Relaxed structures: Fm-3m NaCl(100) on F-43m CdSe(100)

5 cells of NaCl(100) on 4 of CdSe(100), with [031] along [01-1]; the film is strained by −1.5% and −1.5% in the plane and +0.9% along its normal. The learned potential PET-MAD placed the film on the substrate, for up to three pairs of terminations. DFT then relaxed up to 6 Å on each side of the interface, with the rest of the substrate held and the rest of the film rigid, and the same atoms of each slab alone.

The interface (32 Cd, 35 Cl, 35 Na and 32 Se atoms), relaxed in r2SCAN+rVV10:
134
Lattice="0 8.6421 0 -8.6421 0 0 0 0 56" pbc="T T F"
Cd -4.329 4.314 7.155
Cd -0.008 8.635 7.155
Se -2.452 -0.001 7.273
Se -6.773 4.32 7.273
Se -1.885 4.318 7.273
Se -6.206 8.639 7.273
Cd -6.486 2.158 8.83
Cd -2.165 2.159 8.833
Cd -6.486 6.48 8.833
Cd -2.165 6.479 8.83
Se -0.004 2.148 10.38
Se -4.327 2.174 10.381
Se -4.325 6.469 10.38
Se -0.006 6.495 10.381
Cd -4.321 0 11.897
Cd 0 0 11.897
Cd -4.321 4.321 11.897
Cd 0 4.321 11.897
Se -6.482 0 13.425
Se -2.16 0 13.425
Se -6.482 4.321 13.425
Se -2.16 4.321 13.425
Cd -6.482 2.16 14.953
Cd -2.16 2.16 14.953
Cd -6.482 6.482 14.953
Cd -2.16 6.482 14.953
Se -4.321 2.16 16.48
Se 0 2.16 16.48
Se -4.321 6.482 16.48
Se 0 6.482 16.48
Cd -4.321 0 18.008
Cd 0 0 18.008
Cd -4.321 4.321 18.008
Cd 0 4.321 18.008
Se -6.482 0 19.536
Se -2.16 0 19.536
Se -6.482 4.321 19.536
Se -2.16 4.321 19.536
Cd -6.482 2.16 21.064
Cd -2.16 2.16 21.064
Cd -6.482 6.482 21.064
Cd -2.16 6.482 21.064
Se -4.321 2.16 22.591
Se 0 2.16 22.591
Se -4.321 6.482 22.591
Se 0 6.482 22.591
Cd -4.321 0 24.119
Cd 0 0 24.119
Cd -4.321 4.321 24.119
Cd 0 4.321 24.119
Se -6.494 4.297 25.62
Se -6.467 8.581 25.628
Se -2.175 0.027 25.652
Se -2.149 4.369 25.667
Cd -6.57 2.115 27.1
Cd -2.278 2.201 27.183
Cd -6.375 6.423 27.177
Cd -2.069 6.539 27.228
Se -0.087 1.708 28.653
Se -4.475 2.597 28.705
Se -4.235 6.36 28.778
Se -8.498 6.599 28.773
Cd -4.616 0.15 29.12
Cd -8.462 4.137 29.122
Cl -6.041 0.157 31.654
Na -0.101 0.951 31.675
Na -5.203 2.776 31.822
Cl -7.885 3.665 31.847
Na -7.013 6.258 31.924
Cl -2.654 1.815 31.993
Na -1.917 4.462 32.131
Cl -0.969 7.024 32.141
Cl -4.463 5.315 32.187
Na -3.489 7.83 32.16
Cl -0.059 1.021 34.73
Na -6.15 0.139 34.785
Na -2.667 1.853 34.769
Cl -5.286 2.697 34.755
Na -7.854 3.603 34.766
Cl -7.008 6.202 34.797
Na -0.951 7.071 34.836
Cl -1.806 4.446 34.859
Na -4.427 5.295 34.863
Cl -3.571 7.917 34.87
Cl -6.139 0.136 37.61
Na -0.089 1 37.61
Cl -2.682 1.864 37.61
Na -5.275 2.728 37.61
Cl -7.867 3.593 37.61
Na -1.818 4.457 37.61
Cl -4.41 5.321 37.61
Na -7.003 6.185 37.61
Cl -0.954 7.05 37.61
Na -3.546 7.914 37.61
Na -6.139 0.136 40.409
Cl -0.089 1 40.409
Na -2.682 1.864 40.409
Cl -5.275 2.728 40.409
Na -7.867 3.593 40.409
Cl -1.818 4.457 40.409
Na -4.41 5.321 40.409
Cl -7.003 6.185 40.409
Na -0.954 7.05 40.409
Cl -3.546 7.914 40.409
Cl -6.139 0.136 43.208
Na -0.089 1 43.208
Cl -2.682 1.864 43.208
Na -5.275 2.728 43.208
Cl -7.867 3.593 43.208
Na -1.818 4.457 43.208
Cl -4.41 5.321 43.208
Na -7.003 6.185 43.208
Cl -0.954 7.05 43.208
Na -3.546 7.914 43.208
Na -6.127 0.141 46.023
Cl -0.085 1.001 45.994
Na -2.67 1.87 46.023
Cl -5.27 2.729 45.994
Na -7.855 3.598 46.023
Cl -1.813 4.458 45.994
Na -4.399 5.326 46.023
Cl -6.999 6.186 45.994
Na -0.942 7.055 46.023
Cl -3.542 7.914 45.994
Na -0.084 1 48.747
Na -5.269 2.729 48.747
Na -1.812 4.457 48.747
Na -6.997 6.186 48.747
Na -3.541 7.914 48.747
Cl -6.134 0.135 48.86
Cl -2.677 1.863 48.86
Cl -7.863 3.592 48.86
Cl -4.406 5.32 48.86
Cl -0.949 7.049 48.86

The strained slab of Fm-3m NaCl(100) alone (35 Cl and 35 Na atoms), relaxed in r2SCAN+rVV10:
70
Lattice="0 8.6421 0 -8.6421 0 0 0 0 30.24" pbc="T T F"
Cl -6.133 0.129 6.673
Cl -2.678 1.861 6.672
Cl -7.862 3.586 6.674
Cl -4.406 5.317 6.672
Cl -0.948 7.043 6.677
Na -0.084 0.995 6.788
Na -5.269 2.724 6.786
Na -1.812 4.452 6.79
Na -6.997 6.181 6.791
Na -3.54 7.911 6.787
Na -6.136 0.131 9.492
Cl -0.088 0.993 9.532
Na -2.679 1.86 9.499
Cl -5.273 2.723 9.532
Na -7.864 3.587 9.498
Cl -1.816 4.449 9.534
Na -4.407 5.315 9.495
Cl -7.001 6.178 9.535
Na -0.95 7.043 9.504
Cl -3.544 7.908 9.533
Cl -6.141 0.133 12.318
Na -0.091 0.997 12.318
Cl -2.684 1.861 12.318
Na -5.277 2.726 12.318
Cl -7.869 3.59 12.318
Na -1.82 4.454 12.318
Cl -4.413 5.318 12.318
Na -7.005 6.182 12.318
Cl -0.956 7.047 12.318
Na -3.548 7.911 12.318
Na -6.141 0.133 15.117
Cl -0.091 0.997 15.117
Na -2.684 1.861 15.117
Cl -5.277 2.726 15.117
Na -7.869 3.59 15.117
Cl -1.82 4.454 15.117
Na -4.413 5.318 15.117
Cl -7.005 6.182 15.117
Na -0.956 7.047 15.117
Cl -3.548 7.911 15.117
Cl -6.141 0.133 17.916
Na -0.091 0.997 17.916
Cl -2.684 1.861 17.916
Na -5.277 2.726 17.916
Cl -7.869 3.59 17.916
Na -1.82 4.454 17.916
Cl -4.413 5.318 17.916
Na -7.005 6.182 17.916
Cl -0.956 7.047 17.916
Na -3.548 7.911 17.916
Na -6.129 0.138 20.731
Cl -0.087 0.998 20.701
Na -2.672 1.867 20.731
Cl -5.272 2.726 20.701
Na -7.858 3.595 20.731
Cl -1.815 4.455 20.701
Na -4.401 5.324 20.731
Cl -7.001 6.183 20.701
Na -0.944 7.052 20.731
Cl -3.544 7.912 20.701
Na -0.086 0.998 23.455
Na -5.271 2.726 23.455
Na -1.814 4.455 23.455
Na -7 6.183 23.455
Na -3.543 7.911 23.455
Cl -6.136 0.132 23.568
Cl -2.679 1.861 23.568
Cl -7.865 3.589 23.568
Cl -4.408 5.317 23.568
Cl -0.951 7.046 23.568

The interface (32 Cd, 35 Cl, 35 Na and 32 Se atoms), relaxed in r2SCAN+rVV10:
134
Lattice="0 8.6421 0 -8.6421 0 0 0 0 57.6" pbc="T T F"
Se -6.499 4.314 6.5
Se -2.178 8.635 6.5
Cd -2.158 1.644 8.374
Cd -6.486 2.676 8.384
Cd -6.479 5.965 8.374
Cd -2.165 6.997 8.384
Se -4.322 2.162 9.831
Se -0.007 2.163 9.837
Se -4.329 6.485 9.837
Se -0.001 6.483 9.831
Cd -8.619 0.001 11.378
Cd -4.342 0.005 11.38
Cd -4.298 4.322 11.378
Cd -0.021 4.327 11.38
Se -6.482 0 12.899
Se -2.16 0 12.899
Se -6.482 4.321 12.899
Se -2.16 4.321 12.899
Cd -6.482 2.16 14.426
Cd -2.16 2.16 14.426
Cd -6.482 6.482 14.426
Cd -2.16 6.482 14.426
Se -4.321 2.16 15.954
Se 0 2.16 15.954
Se -4.321 6.482 15.954
Se 0 6.482 15.954
Cd -4.321 0 17.482
Cd 0 0 17.482
Cd -4.321 4.321 17.482
Cd 0 4.321 17.482
Se -6.482 0 19.009
Se -2.16 0 19.009
Se -6.482 4.321 19.009
Se -2.16 4.321 19.009
Cd -6.482 2.16 20.537
Cd -2.16 2.16 20.537
Cd -6.482 6.482 20.537
Cd -2.16 6.482 20.537
Se -4.321 2.16 22.065
Se 0 2.16 22.065
Se -4.321 6.482 22.065
Se 0 6.482 22.065
Cd -4.321 0 23.593
Cd 0 0 23.593
Cd -4.321 4.321 23.593
Cd 0 4.321 23.593
Se -6.482 0 25.12
Se -2.16 0 25.12
Se -6.482 4.321 25.12
Se -2.16 4.321 25.12
Cd -2.118 2.146 26.645
Cd -6.526 6.47 26.627
Cd -2.174 6.507 26.65
Cd -6.494 2.186 26.66
Se -0.018 6.121 28.128
Se -4.366 6.722 28.134
Se -8.633 1.808 28.2
Se -4.295 2.379 28.172
Cd -4.894 0.272 29.61
Cd -3.798 4.605 29.568
Cd -0.552 3.836 29.677
Cd -8.149 8.101 29.683
Se -2.093 4.775 31.381
Se -6.536 0.066 31.471
Cl -6.581 4.376 33.992
Na -5.762 6.996 34.228
Cl -4.803 0.953 34.277
Na -7.419 1.768 34.251
Cl -1.364 2.604 34.275
Na -3.95 3.538 34.279
Na -0.562 5.217 34.3
Cl -3.174 6.148 34.306
Cl -8.373 7.81 34.265
Na -2.266 0.055 34.418
Cl -7.446 1.791 37.041
Na -6.59 4.377 36.985
Cl -5.743 6.963 37.036
Cl -2.272 0.052 37.123
Na -4.865 0.916 37.071
Na -1.402 2.643 37.067
Cl -4.004 3.515 37.052
Cl -0.537 5.234 37.056
Na -3.145 6.103 37.083
Na -8.321 7.835 37.067
Na -2.274 0.054 39.864
Cl -4.867 0.918 39.864
Na -7.459 1.782 39.864
Cl -1.41 2.647 39.864
Na -4.002 3.511 39.864
Cl -6.595 4.375 39.864
Na -0.545 5.239 39.864
Cl -3.138 6.103 39.864
Na -5.731 6.968 39.864
Cl -8.323 7.832 39.864
Cl -2.274 0.054 42.664
Na -4.867 0.918 42.664
Cl -7.459 1.782 42.664
Na -1.41 2.647 42.664
Cl -4.002 3.511 42.664
Na -6.595 4.375 42.664
Cl -0.545 5.239 42.664
Na -3.138 6.103 42.664
Cl -5.731 6.968 42.664
Na -8.323 7.832 42.664
Na -2.274 0.054 45.463
Cl -4.867 0.918 45.463
Na -7.459 1.782 45.463
Cl -1.41 2.647 45.463
Na -4.002 3.511 45.463
Cl -6.595 4.375 45.463
Na -0.545 5.239 45.463
Cl -3.138 6.103 45.463
Na -5.731 6.968 45.463
Cl -8.323 7.832 45.463
Cl -2.269 0.055 48.249
Cl -7.455 1.783 48.249
Cl -3.998 3.511 48.249
Cl -0.541 5.24 48.249
Cl -5.726 6.968 48.249
Na -4.855 0.923 48.278
Na -1.398 2.652 48.278
Na -6.583 4.38 48.278
Na -3.126 6.109 48.278
Na -8.312 7.837 48.278
Na -2.268 0.054 51.002
Na -7.454 1.783 51.002
Na -3.997 3.511 51.002
Na -0.54 5.24 51.002
Na -5.725 6.968 51.002
Cl -4.862 0.917 51.115
Cl -1.405 2.646 51.115
Cl -6.59 4.374 51.115
Cl -3.134 6.103 51.115
Cl -8.319 7.831 51.115
